Relaxed structures: Pmn21 Cu2ZnSiS4(010) on Fm-3m LiI(110)

3 cells of Cu2ZnSiS4(010) on 5 of LiI(110), with [001] along [001]; the film is strained by −2.1% and −3.4% in the plane and +2.7% along its normal. The learned potential PET-MAD placed the film on the substrate, for up to three pairs of terminations. DFT then relaxed up to 6 Å on each side of the interface, with the rest of the substrate held and the rest of the film rigid, and the same atoms of each slab alone.

The interface (36 Cu, 45 I, 45 Li, 72 S, 18 Si and 18 Zn atoms), relaxed in r2SCAN+rVV10:
234
Lattice="0 5.9701 0 -21.1076 0 0 0 0 50.4" pbc="T T F"
I -21.1 2.985 6.827
I -16.879 2.985 6.827
I -12.657 2.985 6.827
I -8.436 2.985 6.827
I -4.214 2.985 6.827
Li -16.884 0.009 7.255
Li -12.662 0.009 7.255
Li -8.441 0.009 7.255
Li -4.22 0.009 7.255
Li 0.002 0.009 7.255
Li -18.987 2.994 8.752
Li -14.765 2.994 8.752
Li -10.544 2.994 8.752
Li -6.322 2.994 8.752
Li -2.101 2.994 8.752
I -18.994 0.003 9.036
I -14.773 0.003 9.036
I -10.551 0.003 9.036
I -6.33 0.003 9.036
I -2.108 0.003 9.036
I -16.888 2.979 11.081
I -12.666 2.979 11.081
I -8.445 2.979 11.081
I -4.223 2.979 11.081
I -0.002 2.979 11.081
Li -16.885 0.003 11.168
Li -12.664 0.003 11.168
Li -8.442 0.003 11.168
Li -4.221 0.003 11.168
Li 0.001 0.003 11.168
I -18.997 0 13.166
I -14.775 0 13.166
I -10.554 0 13.166
I -6.332 0 13.166
I -2.111 0 13.166
Li -18.997 2.985 13.166
Li -14.775 2.985 13.166
Li -10.554 2.985 13.166
Li -6.332 2.985 13.166
Li -2.111 2.985 13.166
Li -16.886 0 15.277
Li -12.665 0 15.277
Li -8.443 0 15.277
Li -4.221 0 15.277
Li 0 0 15.277
I -16.886 2.985 15.277
I -12.665 2.985 15.277
I -8.443 2.985 15.277
I -4.221 2.985 15.277
I 0 2.985 15.277
I -18.997 0 17.387
I -14.775 0 17.387
I -10.554 0 17.387
I -6.332 0 17.387
I -2.111 0 17.387
Li -18.997 2.985 17.387
Li -14.775 2.985 17.387
Li -10.554 2.985 17.387
Li -6.332 2.985 17.387
Li -2.111 2.985 17.387
Li -16.898 0.009 19.419
Li -12.649 0.009 19.421
I -16.882 2.995 19.435
I -12.666 2.995 19.436
I -8.426 2.986 19.436
I -0.016 2.986 19.435
Li -8.437 0 19.458
I -4.221 2.981 19.51
Li -4.22 5.965 19.468
Li -0.002 5.967 19.456
I -18.972 0.019 21.534
I -14.774 0.026 21.517
I -10.574 0.019 21.536
Li -18.988 2.979 21.558
Li -14.774 2.983 21.614
Li -10.558 2.982 21.561
Li -6.357 2.96 21.625
Li -2.085 2.958 21.628
I -6.312 5.963 21.604
I -2.122 5.963 21.6
Li -16.812 5.876 23.427
Li -12.737 5.878 23.429
I -20.996 3.013 23.503
I -16.894 3.038 23.518
I -12.654 3.038 23.521
I -8.547 3.011 23.506
Li -21.05 5.914 23.495
Li -8.493 5.908 23.501
Li -4.208 5.857 23.612
I -4.211 2.979 23.766
S -20.134 0.124 25.828
S -9.432 0.124 25.827
S -6.045 0.151 25.764
S -2.415 0.154 25.765
S -16.488 0.143 25.876
S -13.079 0.143 25.876
Cu -20.15 2.334 26.079
Cu -9.419 2.333 26.08
Cu -2.634 2.319 26.114
Cu -16.608 2.358 26.072
Cu -12.96 2.358 26.073
Cu -5.834 2.307 26.151
S -14.784 3.31 26.945
Si -7.718 5.474 26.934
Si -0.742 5.472 26.931
S -0.823 3.349 26.981
S -7.645 3.351 26.99
Si -14.783 5.435 26.956
Zn -18.317 5.462 27.134
Zn -11.25 5.463 27.134
Zn -4.229 5.597 27.132
S -18.371 3.156 27.218
S -11.197 3.157 27.22
S -4.228 3.283 27.38
S -7.733 0.209 28.948
S -0.725 0.207 28.945
S -14.783 0.164 28.972
Zn -14.786 2.467 29.083
Zn -7.727 2.507 29.116
Zn -0.737 2.506 29.108
Si -18.323 2.469 29.24
Si -11.243 2.469 29.241
S -18.313 0.343 29.264
S -11.246 0.344 29.264
S -4.225 0.4 29.289
Si -4.228 2.523 29.345
S -20.006 3.172 30.347
S -16.62 3.16 30.33
S -12.95 3.159 30.328
Cu -20.134 5.408 30.268
Cu -16.502 5.399 30.28
Cu -13.059 5.397 30.271
Cu -9.428 5.411 30.276
Cu -6.041 5.436 30.269
Cu -2.411 5.437 30.278
S -9.564 3.174 30.353
S -5.936 3.206 30.401
S -2.522 3.206 30.404
S -20.125 0.182 32.43
S -16.463 0.187 32.437
S -13.09 0.182 32.43
S -9.427 0.187 32.437
S -6.054 0.182 32.43
S -2.391 0.187 32.437
Cu -20.021 2.422 32.498
Cu -16.594 2.428 32.508
Cu -12.985 2.422 32.498
Cu -9.558 2.428 32.508
Cu -5.949 2.422 32.498
Cu -2.522 2.428 32.508
S -14.783 3.344 33.517
S -7.747 3.344 33.517
S -0.712 3.344 33.517
Si -14.775 5.466 33.537
Si -7.74 5.466 33.537
Si -0.704 5.466 33.537
Zn -18.3 5.494 33.689
Zn -11.264 5.494 33.689
Zn -4.229 5.494 33.689
S -18.31 3.186 33.791
S -11.274 3.186 33.791
S -4.239 3.186 33.791
S -14.794 0.198 35.548
S -7.758 0.198 35.548
S -0.722 0.198 35.548
Zn -14.782 2.507 35.657
Zn -7.747 2.507 35.657
Zn -0.711 2.507 35.657
S -18.303 0.359 35.827
S -11.267 0.359 35.827
S -4.231 0.359 35.827
Si -18.294 2.482 35.802
Si -11.258 2.482 35.802
Si -4.222 2.482 35.802
Cu -20.116 5.41 36.832
Cu -16.505 5.409 36.846
Cu -13.08 5.41 36.832
Cu -9.469 5.409 36.846
Cu -6.045 5.41 36.832
Cu -2.433 5.409 36.846
S -19.98 3.169 36.905
S -16.609 3.168 36.909
S -12.944 3.169 36.905
S -9.573 3.168 36.909
S -5.908 3.169 36.905
S -2.537 3.168 36.909
S -20.108 0.203 38.964
S -16.503 0.202 38.969
S -13.072 0.203 38.964
S -9.467 0.202 38.969
S -6.036 0.203 38.964
S -2.431 0.202 38.969
Cu -19.979 2.444 39.074
Cu -16.613 2.443 39.079
Cu -12.944 2.444 39.074
Cu -9.578 2.443 39.079
Cu -5.908 2.444 39.074
Cu -2.542 2.443 39.079
S -14.781 3.36 40.039
S -7.745 3.36 40.039
S -0.709 3.36 40.039
Si -14.785 5.484 40.015
Si -7.75 5.484 40.015
Si -0.714 5.484 40.015
Zn -18.307 5.502 40.283
Zn -11.271 5.502 40.283
Zn -4.235 5.502 40.283
S -18.301 3.188 40.407
S -11.265 3.188 40.407
S -4.229 3.188 40.407
S -14.79 0.289 41.992
S -7.754 0.289 41.992
S -0.718 0.289 41.992
Zn -14.784 2.654 42.243
Zn -7.748 2.654 42.243
Zn -0.712 2.654 42.243
S -18.309 0.366 42.452
S -11.273 0.366 42.452
S -4.237 0.366 42.452
Si -18.304 2.511 42.457
Si -11.268 2.511 42.457
Si -4.232 2.511 42.457
Cu -20.137 5.127 42.826
Cu -16.482 5.123 42.819
Cu -13.102 5.127 42.826
Cu -9.446 5.123 42.819
Cu -6.066 5.127 42.826
Cu -2.411 5.123 42.819
S -19.993 3.104 43.601
S -16.614 3.1 43.601
S -12.957 3.104 43.601
S -9.578 3.1 43.601
S -5.922 3.104 43.601
S -2.542 3.1 43.601

The strained slab of Pmn21 Cu2ZnSiS4(010) alone (36 Cu, 72 S, 18 Si and 18 Zn atoms), relaxed in r2SCAN+rVV10:
144
Lattice="0 5.9701 0 -21.1076 0 0 0 0 32" pbc="T T F"
S -20.114 0.106 7.077
S -16.482 0.106 7.077
S -13.078 0.106 7.077
S -9.446 0.106 7.077
S -6.042 0.106 7.077
S -2.41 0.106 7.077
Cu -20.01 2.154 7.806
Cu -16.591 2.154 7.805
Cu -12.974 2.154 7.806
Cu -9.556 2.154 7.805
Cu -5.938 2.154 7.806
Cu -2.52 2.154 7.805
S -14.783 3.344 8.224
S -7.747 3.344 8.224
S -0.711 3.344 8.224
Si -14.78 5.491 8.21
Si -7.744 5.491 8.21
Si -0.708 5.491 8.21
Zn -18.298 5.583 8.42
Zn -11.262 5.583 8.42
Zn -4.226 5.583 8.42
S -18.3 3.244 8.659
S -11.264 3.244 8.659
S -4.228 3.244 8.659
S -14.78 0.179 10.26
S -7.745 0.179 10.26
S -0.709 0.179 10.26
Zn -14.783 2.485 10.385
Zn -7.747 2.485 10.385
Zn -0.711 2.485 10.385
S -18.295 0.357 10.611
S -11.259 0.357 10.611
S -4.224 0.357 10.611
Si -18.298 2.481 10.649
Si -11.262 2.481 10.649
Si -4.227 2.481 10.649
Cu -20.122 5.411 11.592
Cu -16.47 5.413 11.601
Cu -13.086 5.411 11.592
Cu -9.434 5.413 11.601
Cu -6.05 5.411 11.592
Cu -2.398 5.413 11.601
S -20.017 3.173 11.694
S -16.582 3.175 11.697
S -12.982 3.173 11.694
S -9.546 3.175 11.697
S -5.946 3.173 11.694
S -2.51 3.175 11.697
S -20.122 0.17 13.76
S -16.459 0.175 13.766
S -13.086 0.17 13.76
S -9.424 0.175 13.766
S -6.05 0.17 13.76
S -2.388 0.175 13.766
Cu -20.017 2.41 13.828
Cu -16.59 2.416 13.837
Cu -12.982 2.41 13.828
Cu -9.554 2.416 13.837
Cu -5.946 2.41 13.828
Cu -2.518 2.416 13.837
S -14.78 3.331 14.847
S -7.744 3.331 14.847
S -0.708 3.331 14.847
Si -14.772 5.454 14.867
Si -7.736 5.454 14.867
Si -0.7 5.454 14.867
Zn -18.297 5.482 15.018
Zn -11.261 5.482 15.018
Zn -4.225 5.482 15.018
S -18.307 3.174 15.121
S -11.271 3.174 15.121
S -4.235 3.174 15.121
S -14.79 0.186 16.878
S -7.755 0.186 16.878
S -0.719 0.186 16.878
Zn -14.779 2.495 16.986
Zn -7.743 2.495 16.986
Zn -0.707 2.495 16.986
Si -18.29 2.47 17.131
Si -11.254 2.47 17.131
Si -4.218 2.47 17.131
S -18.299 0.346 17.156
S -11.264 0.346 17.156
S -4.228 0.346 17.156
S -19.976 3.157 18.234
S -16.605 3.156 18.238
S -12.94 3.157 18.234
S -9.569 3.156 18.238
S -5.904 3.157 18.234
S -2.533 3.156 18.238
Cu -20.113 5.397 18.162
Cu -16.501 5.397 18.175
Cu -13.077 5.397 18.162
Cu -9.465 5.397 18.175
Cu -6.041 5.397 18.162
Cu -2.429 5.397 18.175
S -20.105 0.191 20.293
S -16.5 0.19 20.299
S -13.069 0.191 20.293
S -9.464 0.19 20.299
S -6.033 0.191 20.293
S -2.428 0.19 20.299
Cu -19.976 2.432 20.403
Cu -16.61 2.431 20.409
Cu -12.94 2.432 20.403
Cu -9.574 2.431 20.409
Cu -5.904 2.432 20.403
Cu -2.538 2.431 20.409
Si -14.782 5.471 21.345
Si -7.746 5.471 21.345
Si -0.71 5.471 21.345
S -14.777 3.348 21.369
S -7.741 3.348 21.369
S -0.705 3.348 21.369
Zn -18.303 5.49 21.613
Zn -11.267 5.49 21.613
Zn -4.231 5.49 21.613
S -18.297 3.176 21.736
S -11.261 3.176 21.736
S -4.226 3.176 21.736
S -14.786 0.277 23.322
S -7.75 0.277 23.322
S -0.715 0.277 23.322
Zn -14.78 2.642 23.573
Zn -7.744 2.642 23.573
Zn -0.709 2.642 23.573
S -18.306 0.354 23.782
S -11.27 0.354 23.782
S -4.234 0.354 23.782
Si -18.3 2.498 23.786
Si -11.264 2.498 23.786
Si -4.229 2.498 23.786
Cu -16.479 5.111 24.149
Cu -9.443 5.111 24.149
Cu -2.407 5.111 24.149
Cu -20.134 5.115 24.155
Cu -13.098 5.115 24.155
Cu -6.062 5.115 24.155
S -19.99 3.092 24.93
S -16.61 3.088 24.931
S -12.954 3.092 24.93
S -9.575 3.088 24.931
S -5.918 3.092 24.93
S -2.539 3.088 24.931
